Relaxed surfaces of GeCa2 (Fm-3m)

Miller indices refer to the conventional cell with roughly a = 7.2 Å. A slab's termination, or an adsorbate's site, needn't be the most stable one. Unless it was free, the lattice is the bulk crystal's, which may come from another functional.

A (111) slab (8 Ca and 4 Ge atoms), relaxed in r2SCAN+rVV10:
12
Lattice="5.0539 0 0 -2.527 4.3768 0 0 0 29.4629" pbc="T T F"
Ca 2.527 1.459 7.512
Ge 0 0 8.507
Ca 0 2.918 9.568
Ca 0 0 11.629
Ge 0 2.918 12.667
Ca 2.527 1.459 13.699
Ca 0 2.918 15.764
Ge 2.527 1.459 16.796
Ca 0 0 17.834
Ca 2.527 1.459 19.894
Ge 0 0 20.956
Ca 0 2.918 21.951

A (331) slab (20 Ca and 10 Ge atoms), relaxed in r2SCAN+rVV10:
30
Lattice="5.0539 0 0 2.527 11.0148 0 0 0 30.5973" pbc="T T F"
Ca 2.527 1.925 7.559
Ge 5.054 0.187 8.004
Ca 5.054 9.597 8.295
Ca 5.054 5.676 9.196
Ge 2.527 4.089 9.645
Ca 5.054 2.313 10.066
Ca 2.527 9.878 10.751
Ge 5.054 8.113 11.079
Ca 2.527 6.397 11.598
Ca 2.527 2.905 12.481
Ge 5.054 1.147 12.887
Ca 5.054 10.432 13.222
Ca 5.054 6.957 14.05
Ge 2.527 5.246 14.496
Ca 5.054 3.49 14.904
Ca 2.527 11.004 15.694
Ge 5.054 9.248 16.101
Ca 2.527 7.537 16.547
Ca 2.527 4.062 17.375
Ge 5.054 2.331 17.71
Ca 2.527 0.574 18.116
Ca 5.054 8.096 19
Ge 2.527 6.38 19.518
Ca 5.054 4.615 19.846
Ca 5.054 1.166 20.531
Ge 5.054 10.405 20.953
Ca 2.527 8.817 21.401
Ca 2.527 4.896 22.302
Ge 5.054 3.291 22.593
Ca 2.527 1.553 23.038

A (110) slab (24 Ca and 12 Ge atoms), relaxed in r2SCAN+rVV10:
36
Lattice="5.0539 0 0 0 14.2947 0 0 0 30.1818" pbc="T T F"
Ge 0 0 7.647
Ca 2.527 1.741 7.585
Ca 2.527 12.554 7.585
Ca 0 5.165 10.029
Ca 0 9.13 10.029
Ca 0 1.72 10.094
Ge 2.527 3.535 10.074
Ge 2.527 10.76 10.074
Ca 0 12.575 10.094
Ge 0 7.147 12.439
Ca 2.527 5.355 12.526
Ca 2.527 8.94 12.526
Ge 0 0 12.64
Ca 2.527 1.781 12.597
Ca 2.527 12.514 12.597
Ca 0 1.803 15.091
Ge 2.527 3.626 15.091
Ca 0 5.367 15.091
Ca 0 8.928 15.091
Ge 2.527 10.669 15.091
Ca 0 12.492 15.091
Ge 0 0 17.542
Ca 2.527 1.781 17.585
Ca 2.527 12.514 17.585
Ca 2.527 5.355 17.656
Ge 0 7.147 17.743
Ca 2.527 8.94 17.656
Ca 0 1.72 20.088
Ge 2.527 3.535 20.108
Ge 2.527 10.76 20.108
Ca 0 12.575 20.088
Ca 0 5.165 20.153
Ca 0 9.13 20.153
Ge 0 0 22.534
Ca 2.527 1.741 22.597
Ca 2.527 12.554 22.597
